Relaxed structures: P21/c SrBiO3(011) on 6H SiC(0001)B

1 cell of SrBiO3(011) on 8 of SiC(0001)B, with [100] along [11-20]; the film is strained by +3.6% and +1.8% in the plane and −2.2% along its normal. The learned potential PET-MAD placed the film on the substrate, for up to three pairs of terminations. DFT then relaxed up to 6 Å on each side of the interface, with the rest of the substrate held and the rest of the film rigid, and the same atoms of each slab alone.

The interface (20 Bi, 72 C, 60 O, 72 Si and 20 Sr atoms), relaxed in r2SCAN+rVV10:
244
Lattice="6.1485 0 0 0 10.6495 0 0 0 60.48" pbc="T T F"
Si 0.003 1.832 6.986
Si 1.49 4.412 6.987
Si 4.657 4.412 6.985
Si 3.077 7.157 6.986
Si 1.583 9.737 6.985
Si 4.564 9.737 6.987
C 6.148 0.001 7.209
C 1.524 2.672 7.237
C 4.631 2.674 7.24
C 3.073 5.326 7.209
C 6.148 5.307 7.237
C 1.556 7.999 7.24
C 4.599 7.997 7.237
C 3.073 10.631 7.237
Si 3.074 0.032 9.1
Si 1.565 2.648 9.099
Si 4.585 2.648 9.101
Si -0.001 5.357 9.1
Si 1.511 7.972 9.101
Si 4.639 7.972 9.099
Si 0 0.001 9.212
Si 3.074 5.326 9.212
C 0 1.78 9.746
C 1.532 4.436 9.746
C 4.616 4.436 9.747
C 3.074 7.105 9.746
C 1.541 9.76 9.747
C 4.606 9.761 9.746
C 3.074 1.776 9.766
C 0 7.101 9.766
Si 0 1.775 11.647
Si 3.074 1.775 11.647
Si 1.537 4.437 11.647
Si 4.611 4.437 11.647
Si 0 7.1 11.647
Si 3.074 7.1 11.647
Si 1.537 9.762 11.647
Si 4.611 9.762 11.647
C 1.537 0.887 12.273
C 4.611 0.887 12.273
C 0 3.55 12.273
C 3.074 3.55 12.273
C 1.537 6.212 12.273
C 4.611 6.212 12.273
C 0 8.875 12.273
C 3.074 8.875 12.273
Si 1.537 0.887 14.159
Si 4.611 0.887 14.159
Si 0 3.55 14.159
Si 3.074 3.55 14.159
Si 1.537 6.212 14.159
Si 4.611 6.212 14.159
Si 0 8.875 14.159
Si 3.074 8.875 14.159
C 0 0 14.783
C 3.074 0 14.783
C 1.537 2.662 14.783
C 4.611 2.662 14.783
C 0 5.325 14.783
C 3.074 5.325 14.783
C 1.537 7.987 14.783
C 4.611 7.987 14.783
Si 0 0 16.674
Si 3.074 0 16.674
Si 1.537 2.662 16.674
Si 4.611 2.662 16.674
Si 0 5.325 16.674
Si 3.074 5.325 16.674
Si 1.537 7.987 16.674
Si 4.611 7.987 16.674
C 1.537 0.887 17.305
C 4.611 0.887 17.305
C 0 3.55 17.305
C 3.074 3.55 17.305
C 1.537 6.212 17.305
C 4.611 6.212 17.305
C 0 8.875 17.305
C 3.074 8.875 17.305
Si 1.537 0.887 19.19
Si 4.611 0.887 19.19
Si 0 3.55 19.19
Si 3.074 3.55 19.19
Si 1.537 6.212 19.19
Si 4.611 6.212 19.19
Si 0 8.875 19.19
Si 3.074 8.875 19.19
C 0 1.775 19.816
C 3.074 1.775 19.816
C 1.537 4.437 19.816
C 4.611 4.437 19.816
C 0 7.1 19.816
C 3.074 7.1 19.816
C 1.537 9.762 19.816
C 4.611 9.762 19.816
Si 0 1.775 21.702
Si 3.074 1.775 21.702
Si 1.537 4.437 21.702
Si 4.611 4.437 21.702
Si 0 7.1 21.702
Si 3.074 7.1 21.702
Si 1.537 9.762 21.702
Si 4.611 9.762 21.702
C 0 0 22.326
C 3.074 0 22.326
C 1.537 2.662 22.326
C 4.611 2.662 22.326
C 0 5.325 22.326
C 3.074 5.325 22.326
C 1.537 7.987 22.326
C 4.611 7.987 22.326
Si 0.017 0.012 24.199
Si 3.038 0.013 24.196
Si 1.516 2.648 24.238
Si 4.594 2.651 24.25
Si 3.076 5.338 24.244
Si 6.117 5.327 24.231
Si 1.543 7.984 24.242
Si 4.599 7.962 24.194
C 4.601 9.759 24.684
C 1.518 4.45 24.817
C 3.055 1.77 24.871
C 6.122 1.76 24.886
C 4.587 4.418 24.916
C 3.081 7.112 24.905
C 6.138 7.112 24.857
C 1.528 9.75 24.866
Si 4.615 9.759 26.456
Si 1.516 4.468 26.661
Si 3.006 1.68 26.797
Si 6.14 1.678 26.827
Si 6.089 7.078 26.757
Si 1.569 9.82 26.793
Si 4.614 4.463 26.862
Si 3.161 7.131 26.875
C 1.555 6.245 27.327
C 6.096 8.924 27.297
C 4.552 0.759 27.365
C 1.508 0.86 27.435
C 0.028 3.514 27.376
C 2.982 3.508 27.362
C 3.164 8.971 27.411
C 4.644 6.197 27.471
O 5.665 9.242 28.74
Si 4.138 10.087 28.695
O 2.476 3.484 28.822
Si 0.769 3.388 29.034
Bi 1.069 6.733 29.487
O 0.288 2.222 30.037
O 0.449 4.742 29.967
Sr 1.144 0 30.199
Sr 4.183 4.635 30.191
O 3.623 10.345 30.185
O 2.662 6.357 30.847
Bi 4.349 8.117 31.58
Bi 1.695 3.067 31.908
O 3.863 3.334 32.291
O 1.819 1.071 32.554
O 5.734 9.532 32.639
O 5.063 6.556 32.871
Sr 1.358 6.531 33.02
O 2.865 8.575 32.965
Sr 4.313 0.971 33.128
O 0.57 3.909 33.464
Bi 4.584 4.589 34.095
Bi 1.319 9.986 34.052
O 2.623 5.807 34.86
Sr 4.468 8.035 35.103
O 3.895 2.629 35.178
O 0.129 0.779 35.34
O 3.378 10.368 35.402
Sr 1.405 3.016 35.545
O 0.828 8.242 35.576
O 5.856 5.417 35.846
Bi 4.529 1.122 36.539
Bi 1.453 6.447 36.539
O 3.199 7.481 37.232
O 2.084 4.659 37.51
Sr 1.503 9.873 37.536
O 2.776 1.467 37.728
O 5.684 2.533 37.663
O 5.164 10.275 37.907
Sr 4.587 4.859 37.975
O 0.283 7.086 38.219
Bi 1.455 2.946 38.967
Bi 4.527 8.269 38.968
O 2.623 9.455 39.715
Sr 4.468 1.034 39.958
O 3.895 6.278 40.034
O 0.129 4.427 40.195
O 3.378 3.366 40.258
O 0.828 1.241 40.431
Sr 1.405 6.665 40.4
O 5.856 9.065 40.701
Bi 4.53 4.771 41.394
Bi 1.453 10.095 41.395
O 3.199 0.48 42.087
Sr 1.503 2.872 42.391
O 2.084 8.307 42.365
O 5.684 6.181 42.518
O 2.776 5.115 42.584
O 5.164 3.274 42.762
Sr 4.587 8.508 42.83
O 0.283 0.085 43.074
Bi 4.527 1.268 43.824
Bi 1.455 6.594 43.822
O 2.623 2.454 44.571
Sr 4.468 4.682 44.813
O 3.895 9.926 44.889
O 3.378 7.015 45.113
O 0.129 8.075 45.05
O 0.828 4.89 45.287
Sr 1.405 10.313 45.255
O 5.856 2.064 45.556
Bi 1.453 3.094 46.25
Bi 4.53 8.419 46.249
O 3.199 4.128 46.942
O 2.084 1.306 47.22
Sr 1.503 6.521 47.246
O 2.776 8.764 47.439
O 5.684 9.829 47.373
O 5.164 6.922 47.618
Sr 4.587 1.507 47.686
O 0.283 3.733 47.929
Bi 4.579 4.891 48.639
Bi 1.444 10.258 48.599
O 2.783 6.379 49.533
Sr 4.408 8.405 49.685
O 3.383 0.067 49.799
O 0.08 0.964 49.88
O 3.945 3.084 49.863
O 0.751 8.492 50.131
O 6.059 5.418 50.299
Sr 1.387 3.232 50.449
Bi 4.468 1.363 51.11
Bi 1.383 6.752 51.075
Sr 1.342 10.457 51.882
O 2.74 1.741 52.097
O 2.723 8.305 52.051
O 5.75 2.549 52.156
Sr 4.542 4.692 52.162
O 2.139 5.222 52.152
O 5.082 10.123 52.216
O 5.572 7.072 52.439
Bi 4.383 8.507 53.307

The strained slab of P21/c SrBiO3(011) alone (20 Bi, 60 O and 20 Sr atoms), relaxed in r2SCAN+rVV10:
100
Lattice="6.1485 0 0 0 10.6495 0 0 0 38.4" pbc="T T F"
Bi 0.32 8.834 7.311
O 1.383 2.281 7.935
O 2.486 5.869 8.076
Sr 3.254 0.675 8.266
O 5.407 7.41 8.385
O 5.666 10.393 8.439
Sr 0.216 4.944 8.474
O 2.053 8.87 8.482
O 4.64 2.646 8.872
Bi 3.286 7.116 9.415
Bi 0.226 1.736 9.499
O 1.967 0.751 10.315
O 0.83 3.58 10.488
O 4.515 5.671 10.459
Sr 0.249 8.967 10.585
Sr 3.326 3.468 10.84
O 1.659 6.781 10.784
O 3.914 8.594 10.755
O 5.307 0.915 11.129
Bi 0.264 5.298 11.876
Bi 3.3 10.62 11.937
O 1.439 9.43 12.645
Sr 3.284 7.202 12.888
O 2.711 1.957 12.963
O 5.094 3.808 13.125
O 2.195 4.869 13.187
Sr 0.221 1.57 13.329
O 5.792 6.994 13.361
O 4.672 9.82 13.631
Bi 3.345 3.464 14.323
Bi 0.269 8.789 14.324
O 2.015 7.755 15.016
Sr 0.319 5.363 15.32
O 0.9 10.577 15.294
O 4.5 2.054 15.447
O 1.591 3.12 15.513
O 3.98 4.961 15.692
Sr 3.403 10.377 15.76
O 5.248 8.15 16.003
Bi 0.271 1.641 16.752
Bi 3.343 6.968 16.753
O 1.439 5.781 17.5
Sr 3.284 3.553 17.743
O 2.711 8.959 17.818
O 5.094 0.16 17.98
O 2.195 1.22 18.042
O 5.792 3.345 18.216
Sr 0.221 8.572 18.184
O 4.672 6.171 18.486
Bi 0.269 5.141 19.179
Bi 3.346 10.466 19.178
O 2.015 4.107 19.872
O 0.9 6.929 20.149
Sr 0.319 1.715 20.175
O 4.5 9.055 20.303
O 1.591 10.121 20.368
O 3.98 1.313 20.547
Sr 3.403 6.728 20.615
O 5.248 4.502 20.858
Bi 3.343 3.319 21.608
Bi 0.271 8.642 21.607
O 1.439 2.133 22.355
Sr 3.284 10.554 22.598
O 2.711 5.31 22.673
O 5.094 7.161 22.835
O 2.195 8.222 22.897
Sr 0.221 4.923 23.04
O 5.792 10.347 23.071
O 4.672 2.523 23.341
Bi 0.269 1.493 24.034
Bi 3.346 6.817 24.034
O 2.015 0.458 24.727
O 0.9 3.281 25.005
Sr 0.319 8.716 25.031
O 4.5 5.407 25.158
O 1.591 6.473 25.224
O 3.98 8.314 25.402
Sr 3.403 3.08 25.47
O 5.248 0.854 25.714
Bi 0.26 4.979 26.383
Bi 3.395 10.345 26.423
O 1.599 8.857 27.318
Sr 3.224 6.832 27.47
O 2.761 1.502 27.648
O 2.199 4.52 27.584
O 5.044 3.623 27.664
O 5.716 6.744 27.916
O 4.875 9.818 28.084
Sr 0.203 1.355 28.234
Bi 3.284 3.223 28.895
Bi 0.199 8.485 28.859
Sr 0.158 4.779 29.666
O 1.539 6.931 29.835
O 4.566 2.038 29.941
O 1.556 2.846 29.882
O 0.955 10.014 29.937
Sr 3.358 10.545 29.946
O 3.898 5.113 30
O 4.388 8.164 30.224
Bi 3.199 6.73 31.091

The interface (20 Bi, 72 C, 60 O, 72 Si and 20 Sr atoms), relaxed in r2SCAN+rVV10:
244
Lattice="6.1485 0 0 0 10.6495 0 0 0 60.48" pbc="T T F"
Si 1.538 0.93 6.852
Si 0.037 3.525 6.852
Si 3.036 3.524 6.851
Si 4.613 6.254 6.852
Si 3.112 8.85 6.852
Si 6.11 8.849 6.851
C 0.026 1.786 7.137
C 3.053 1.784 7.133
C 1.537 4.404 7.136
C 4.61 4.434 7.099
C 3.1 7.111 7.137
C 6.127 7.109 7.133
C 4.611 9.728 7.136
C 1.536 9.758 7.099
Si 3.081 1.769 9.018
Si 6.143 1.771 9.019
Si 1.538 4.443 9.018
Si 0.007 7.094 9.018
Si 3.068 7.096 9.019
Si 4.612 9.768 9.018
Si 4.611 4.436 9.11
Si 1.537 9.761 9.11
C 3.078 0 9.652
C 6.144 0.002 9.652
C 1.538 2.662 9.671
C 4.61 2.658 9.652
C 0.003 5.325 9.652
C 3.07 5.327 9.652
C 1.536 7.982 9.652
C 4.612 7.986 9.671
Si 0 0 11.557
Si 3.074 0 11.557
Si 1.537 2.662 11.557
Si 4.611 2.662 11.557
Si 0 5.325 11.557
Si 3.074 5.325 11.557
Si 1.537 7.987 11.557
Si 4.611 7.987 11.557
C 0 1.775 12.188
C 3.074 1.775 12.188
C 1.537 4.437 12.188
C 4.611 4.437 12.188
C 0 7.1 12.188
C 3.074 7.1 12.188
C 1.537 9.762 12.188
C 4.611 9.762 12.188
Si 0 1.775 14.073
Si 3.074 1.775 14.073
Si 1.537 4.437 14.073
Si 4.611 4.437 14.073
Si 0 7.1 14.073
Si 3.074 7.1 14.073
Si 1.537 9.762 14.073
Si 4.611 9.762 14.073
C 1.537 0.887 14.699
C 4.611 0.887 14.699
C 0 3.55 14.699
C 3.074 3.55 14.699
C 1.537 6.212 14.699
C 4.611 6.212 14.699
C 0 8.875 14.699
C 3.074 8.875 14.699
Si 1.537 0.887 16.584
Si 4.611 0.887 16.584
Si 0 3.55 16.584
Si 3.074 3.55 16.584
Si 1.537 6.212 16.584
Si 4.611 6.212 16.584
Si 0 8.875 16.584
Si 3.074 8.875 16.584
C 0 0 17.209
C 3.074 0 17.209
C 1.537 2.662 17.209
C 4.611 2.662 17.209
C 0 5.325 17.209
C 3.074 5.325 17.209
C 1.537 7.987 17.209
C 4.611 7.987 17.209
Si 0 0 19.1
Si 3.074 0 19.1
Si 1.537 2.662 19.1
Si 4.611 2.662 19.1
Si 0 5.325 19.1
Si 3.074 5.325 19.1
Si 1.537 7.987 19.1
Si 4.611 7.987 19.1
C 1.537 0.887 19.731
C 4.611 0.887 19.731
C 0 3.55 19.731
C 3.074 3.55 19.731
C 1.537 6.212 19.731
C 4.611 6.212 19.731
C 0 8.875 19.731
C 3.074 8.875 19.731
Si 1.537 0.887 21.616
Si 4.611 0.887 21.616
Si 0 3.55 21.616
Si 3.074 3.55 21.616
Si 1.537 6.212 21.616
Si 4.611 6.212 21.616
Si 0 8.875 21.616
Si 3.074 8.875 21.616
C 0 1.775 22.242
C 3.074 1.775 22.242
C 1.537 4.437 22.242
C 4.611 4.437 22.242
C 0 7.1 22.242
C 3.074 7.1 22.242
C 1.537 9.762 22.242
C 4.611 9.762 22.242
Si 6.144 1.772 24.137
Si 0 7.117 24.135
Si 3.08 7.112 24.12
Si 1.536 9.769 24.135
Si 4.607 9.764 24.139
Si 3.072 1.757 24.167
Si 1.539 4.438 24.157
Si 4.607 4.439 24.155
C 6.142 0.012 24.72
C 1.534 2.662 24.745
C 4.608 2.663 24.745
C 3.073 5.338 24.739
C 6.147 5.334 24.722
C 1.551 7.99 24.698
C 4.607 7.988 24.72
C 3.07 10.632 24.77
Si 1.547 7.995 26.582
Si 4.615 7.998 26.63
Si 6.13 10.641 26.616
Si 1.53 2.64 26.722
Si 4.609 2.653 26.72
Si 0.004 5.396 26.695
Si 3.071 5.368 26.717
Si 3.071 10.574 26.747
C 3.072 1.733 27.11
C 1.527 4.447 27.068
C 4.621 4.459 27.074
C 0.02 7.161 27.174
C 1.468 9.735 27.229
C 6.141 1.753 27.297
C 3.073 7.144 27.278
C 4.654 9.729 27.255
Bi 0.172 8.835 29.072
Si 6.075 1.8 29.169
Si 3.048 7.25 29.174
O 4.856 2.738 29.7
O 1.322 2.383 29.813
O 1.906 6.274 29.804
O 4.519 6.809 29.772
O 2.699 8.754 29.783
O 5.823 0.343 29.922
Sr 3.2 0.631 29.961
Sr 6.112 4.96 30.041
Bi 0.495 1.972 32.041
Bi 3.342 7.041 32.04
O 2.252 0.878 32.36
O 1.223 3.84 32.765
O 4.55 5.516 32.93
Sr 0.399 9.159 33.111
O 4.194 8.594 33.34
O 1.608 6.96 33.383
Sr 3.475 3.383 33.556
O 5.421 0.877 33.704
Bi 0.358 5.367 34.287
Bi 3.531 10.563 34.392
O 1.481 9.419 35.17
Sr 3.326 7.191 35.413
O 2.754 1.946 35.488
O 5.136 3.797 35.65
O 2.237 4.858 35.712
Sr 0.263 1.56 35.855
O 5.835 6.983 35.886
O 4.714 9.809 36.156
Bi 3.388 3.454 36.849
Bi 0.312 8.778 36.849
O 2.058 7.744 37.542
Sr 0.361 5.352 37.846
O 0.943 10.566 37.82
O 4.542 2.043 37.973
O 1.634 3.109 38.039
O 4.022 4.95 38.217
Sr 3.446 10.366 38.285
O 5.29 8.139 38.529
Bi 0.313 1.63 39.277
Bi 3.385 6.957 39.279
O 1.481 5.77 40.025
Sr 3.326 3.542 40.268
O 2.754 8.948 40.344
O 5.136 0.149 40.505
O 2.237 1.21 40.568
O 5.835 3.335 40.741
Sr 0.263 8.561 40.71
O 4.714 6.16 41.011
Bi 0.312 5.13 41.705
Bi 3.388 10.455 41.704
O 2.058 4.096 42.397
Sr 0.361 1.704 42.701
O 0.943 6.918 42.675
O 4.542 9.044 42.828
O 1.634 10.11 42.894
O 4.022 1.302 43.072
Sr 3.446 6.718 43.141
O 5.29 4.491 43.384
Bi 3.385 3.308 44.134
Bi 0.313 8.631 44.132
O 1.481 2.122 44.881
Sr 3.326 10.543 45.123
O 2.754 5.299 45.199
O 5.136 7.15 45.36
O 2.237 8.211 45.423
Sr 0.263 4.912 45.565
O 5.835 10.336 45.597
O 4.714 2.512 45.866
Bi 0.312 1.482 46.56
Bi 3.388 6.806 46.559
O 2.058 0.448 47.252
O 0.943 3.27 47.53
Sr 0.361 8.705 47.556
O 4.542 5.396 47.683
O 1.634 6.462 47.749
O 4.022 8.303 47.928
Sr 3.446 3.069 47.996
O 5.29 0.843 48.239
Bi 0.302 4.968 48.909
Bi 3.437 10.334 48.949
O 1.641 8.847 49.843
Sr 3.266 6.821 49.995
O 2.241 4.509 50.109
O 2.803 1.491 50.173
O 5.087 3.612 50.19
O 5.758 6.734 50.441
O 4.918 9.807 50.609
Sr 0.246 1.344 50.759
Bi 3.327 3.212 51.421
Bi 0.242 8.474 51.385
Sr 0.201 4.768 52.192
O 1.599 2.835 52.407
O 1.582 6.921 52.361
O 4.608 2.027 52.466
O 3.94 5.102 52.526
O 0.997 10.003 52.462
Sr 3.401 10.534 52.472
O 4.431 8.153 52.749
Bi 3.241 6.719 53.617
